Relaxed structures: I-42d AgGaTe2(101) on P42/mnm SnO2(110)

1 cell of AgGaTe2(101) on 2 of SnO2(110), with [010] along [001]; the film is strained by +1.4% and −1.3% in the plane and −0.2% along its normal. The learned potential PET-MAD placed the film on the substrate, for up to three pairs of terminations. DFT then relaxed up to 6 Å on each side of the interface, with the rest of the substrate held and the rest of the film rigid, and the same atoms of each slab alone.

The interface (8 Ag, 8 Ga, 48 O, 24 Sn and 16 Te atoms), relaxed in r2SCAN+rVV10:
104
Lattice="-6.4097 0 0 -3.2048 -6.7203 0 0 0 56" pbc="T T F"
O -3.206 0 7.076
O -0.001 0 7.076
O -8.012 -4.609 8.249
O -4.807 -4.609 8.249
O -4.808 -2.12 8.246
O -1.603 -2.12 8.246
Sn -4.808 -0.004 8.241
Sn -1.603 -0.004 8.241
Sn -6.411 -3.365 8.512
Sn -3.206 -3.365 8.512
O -6.408 -0.004 9.689
O -3.203 -0.004 9.689
O -6.41 -3.361 10.505
O -3.205 -3.361 10.505
Sn -6.41 -0.002 11.735
Sn -3.205 -0.002 11.735
O -8.012 -5.407 11.782
O -4.807 -5.407 11.782
Sn -8.012 -3.362 11.825
Sn -4.808 -3.362 11.825
O -4.807 -1.317 11.783
O -1.603 -1.317 11.783
O -6.41 -3.36 13.081
O -3.205 -3.36 13.081
O -3.205 0 13.829
O 0 0 13.829
O -8.012 -4.666 15.135
O -4.807 -4.666 15.135
Sn -6.41 -3.36 15.135
Sn -3.205 -3.36 15.135
O -4.807 -2.054 15.135
O -1.602 -2.054 15.135
Sn -4.807 0 15.135
Sn -1.602 0 15.135
O -3.205 0 16.441
O 0 0 16.441
O -6.41 -3.36 17.189
O -3.205 -3.36 17.189
O -8.012 -5.414 18.495
O -4.807 -5.414 18.495
Sn -4.807 -3.36 18.495
Sn -1.602 -3.36 18.495
O -4.807 -1.306 18.495
O -1.602 -1.306 18.495
Sn -3.205 0 18.495
Sn 0 0 18.495
O -6.41 -3.36 19.802
O -3.205 -3.36 19.802
O -3.205 0 20.549
O 0 0 20.549
Sn -6.401 -3.358 21.848
O -4.793 -2.05 21.827
Sn -4.792 -0.001 21.848
Sn -1.617 -0.011 21.831
O -8.016 -4.671 21.877
O -4.798 -4.677 21.857
Sn -3.209 -3.363 21.871
O -1.611 -2.063 21.854
O -6.423 -0.067 23.106
O -3.189 -0.003 23.202
O -6.356 -3.335 23.873
O -3.226 -3.312 23.951
O -8.091 -5.432 25.058
Sn -6.408 -0.064 25.087
Sn -7.964 -3.362 25.173
Sn -6.42 -6.653 25.293
O -4.719 -5.453 25.333
Sn -4.788 -3.378 25.328
O -4.81 -1.304 25.322
O -1.613 -1.283 25.311
O -6.419 -3.473 26.458
O -3.087 -3.434 26.598
Te -7.381 -6.198 28.044
Ga -2.329 -3.819 28.289
Te -7.2 -1.735 28.785
Ga -5.44 -6.561 29.792
Te -3.982 -4.416 30.25
Ag -5.663 -2.312 30.996
Te -3.82 -0.363 31.822
Ag -8.782 -5.01 32.43
Te -7.125 -2.928 33.268
Ga -2.33 -0.943 33.877
Te -4.052 -5.613 34.571
Ga -5.536 -3.562 35.269
Te -3.921 -1.583 35.877
Ag -8.745 -6.2 36.658
Te -7.002 -4.173 37.366
Ag -2.331 -2.138 38.073
Te -0.715 -0.036 38.856
Ga -5.535 -4.771 39.465
Te -4.052 -2.72 40.159
Ga -5.536 -0.669 40.857
Te -7.126 -5.41 41.465
Ag -2.335 -3.307 42.246
Te -7.002 -1.28 42.954
Ag -5.536 -5.965 43.661
Te -3.922 -3.862 44.457
Ga -5.536 -1.883 45.056
Te -7.282 -6.505 45.742
Ga -2.409 -4.486 46.536
Te -7.279 -2.352 46.988
Ag -5.175 -6.499 47.472
Ag -5.356 -3.676 48.187
Te -3.298 -5.122 48.895

The strained slab of I-42d AgGaTe2(101) alone (8 Ag, 8 Ga and 16 Te atoms), relaxed in r2SCAN+rVV10:
32
Lattice="-6.4097 0 0 -3.2048 -6.7203 0 0 0 34.56" pbc="T T F"
Te -7.196 -5.97 6.722
Te -7.162 -1.783 7.675
Ga -8.331 -4.057 7.94
Ga -5.501 -6.591 8.587
Te -4.05 -4.457 9.305
Ag -5.672 -2.253 9.952
Te -3.762 -0.384 10.718
Ag -8.734 -5.062 11.391
Te -7.117 -2.944 12.217
Ga -2.322 -0.959 12.827
Te -4.044 -5.629 13.52
Ga -5.528 -3.578 14.219
Te -3.913 -1.599 14.826
Ag -8.737 -6.215 15.607
Te -6.994 -4.189 16.316
Ag -2.323 -2.153 17.022
Te -0.707 -0.051 17.805
Ga -5.527 -4.787 18.415
Te -4.044 -2.736 19.108
Ga -5.528 -0.685 19.807
Te -7.118 -5.426 20.414
Ag -2.327 -3.323 21.195
Te -6.994 -1.296 21.904
Ag -5.528 -5.981 22.61
Te -3.914 -3.878 23.407
Ga -5.528 -1.899 24.006
Te -7.274 -6.52 24.691
Ga -2.401 -4.502 25.485
Te -7.271 -2.368 25.938
Ag -5.167 -6.515 26.421
Ag -5.348 -3.691 27.136
Te -3.29 -5.138 27.845

The interface (8 Ag, 8 Ga, 48 O, 24 Sn and 16 Te atoms), relaxed in r2SCAN+rVV10:
104
Lattice="-6.4097 0 0 -3.2048 -6.7203 0 0 0 56" pbc="T T F"
O -3.206 0 7.108
O -0.001 0 7.108
O -8.012 -4.609 8.281
O -4.807 -4.609 8.281
O -4.808 -2.12 8.279
O -1.603 -2.12 8.279
Sn -4.808 -0.004 8.274
Sn -1.603 -0.004 8.274
Sn -6.411 -3.365 8.544
Sn -3.206 -3.365 8.544
O -6.408 -0.004 9.721
O -3.203 -0.004 9.721
O -6.41 -3.361 10.537
O -3.205 -3.361 10.537
O -8.012 -5.407 11.814
O -4.807 -5.407 11.814
O -4.807 -1.317 11.816
O -1.603 -1.317 11.816
Sn -6.41 -0.002 11.768
Sn -3.205 -0.002 11.768
Sn -8.012 -3.362 11.857
Sn -4.808 -3.362 11.857
O -6.41 -3.36 13.114
O -3.205 -3.36 13.114
O -3.205 0 13.862
O 0 0 13.862
O -8.012 -4.666 15.168
O -4.807 -4.666 15.168
Sn -6.41 -3.36 15.168
Sn -3.205 -3.36 15.168
O -4.807 -2.054 15.168
O -1.602 -2.054 15.168
Sn -4.807 0 15.168
Sn -1.602 0 15.168
O -3.205 0 16.474
O 0 0 16.474
O -6.41 -3.36 17.222
O -3.205 -3.36 17.222
O -8.012 -5.414 18.528
O -4.807 -5.414 18.528
Sn -4.807 -3.36 18.528
Sn -1.602 -3.36 18.528
O -4.807 -1.306 18.528
O -1.602 -1.306 18.528
Sn -3.205 0 18.528
Sn 0 0 18.528
O -6.41 -3.36 19.834
O -3.205 -3.36 19.834
O -3.205 0 20.582
O 0 0 20.582
Sn -8.024 -6.718 21.855
O -8.007 -4.666 21.889
O -4.802 -4.674 21.879
Sn -6.403 -3.359 21.902
Sn -3.202 -3.357 21.9
O -4.806 -2.049 21.877
O -1.595 -2.047 21.884
Sn -1.586 0 21.873
O -3.216 -0.006 23.133
O -9.594 -6.714 23.227
O -3.203 -3.369 23.941
O -6.384 -3.335 23.951
Sn -3.194 -0.006 25.105
O -4.848 -5.421 25.231
O -1.617 -1.286 25.208
Sn -3.203 -6.707 25.304
O -7.96 -5.449 25.346
Sn -7.988 -3.37 25.287
Sn -4.782 -3.347 25.337
O -4.771 -1.264 25.394
O -6.4 -3.346 26.571
O -3.153 -3.346 26.552
Te -4.036 -6.367 28.12
Ag -2.547 -1.663 28.055
Ag -6.236 -4.429 28.525
Te -4.482 -2.482 29.747
Ga -5.918 -0.37 30.27
Te -7.596 -5.009 30.826
Ga -2.696 -2.977 31.604
Te -1.139 -0.952 32.24
Ag -5.926 -5.553 32.999
Te -4.183 -3.527 33.707
Ag -5.922 -1.491 34.413
Te -7.511 -6.109 35.197
Ga -2.716 -4.124 35.806
Te -1.233 -2.074 36.499
Ga -2.717 -0.023 37.198
Te -4.307 -4.764 37.805
Ag -5.926 -2.66 38.587
Te -4.183 -0.634 39.295
Ag -2.717 -5.319 40.001
Te -7.511 -3.217 40.785
Ga -2.716 -1.232 41.394
Te -4.438 -5.902 42.087
Ga -5.922 -3.851 42.786
Te -4.307 -1.871 43.393
Ag -9.102 -6.458 44.197
Te -7.359 -4.417 44.899
Ag -2.853 -2.539 45.663
Te -1.228 -0.335 46.287
Ga -5.889 -4.941 47.037
Ga -5.52 -0.768 47.69
Te -4.334 -3.039 47.958
Te -7.608 -5.548 48.895

The strained slab of I-42d AgGaTe2(101) alone (8 Ag, 8 Ga and 16 Te atoms), relaxed in r2SCAN+rVV10:
32
Lattice="-6.4097 0 0 -3.2048 -6.7203 0 0 0 34.56" pbc="T T F"
Te -3.634 -6.389 6.732
Ag -2.516 -1.09 7.397
Ag -5.51 -4.995 8.137
Te -4.402 -2.426 8.635
Ga -5.96 -0.308 9.081
Te -7.619 -5.021 9.863
Ga -2.663 -2.924 10.558
Te -1.064 -0.934 11.156
Ag -5.877 -5.545 11.949
Te -4.134 -3.518 12.657
Ag -5.873 -1.483 13.363
Te -7.462 -6.101 14.147
Ga -2.667 -4.116 14.756
Te -1.184 -2.065 15.449
Ga -2.669 -0.014 16.148
Te -4.258 -4.755 16.756
Ag -5.877 -2.652 17.537
Te -4.134 -0.625 18.245
Ag -2.668 -5.31 18.951
Te -7.462 -3.208 19.735
Ga -2.667 -1.223 20.344
Te -4.389 -5.893 21.037
Ga -5.874 -3.842 21.736
Te -4.258 -1.863 22.344
Ag -9.053 -6.449 23.148
Te -7.31 -4.408 23.85
Ag -2.804 -2.53 24.614
Te -1.179 -0.326 25.237
Ga -5.841 -4.933 25.988
Ga -5.471 -0.759 26.64
Te -4.285 -3.03 26.909
Te -7.56 -5.54 27.845
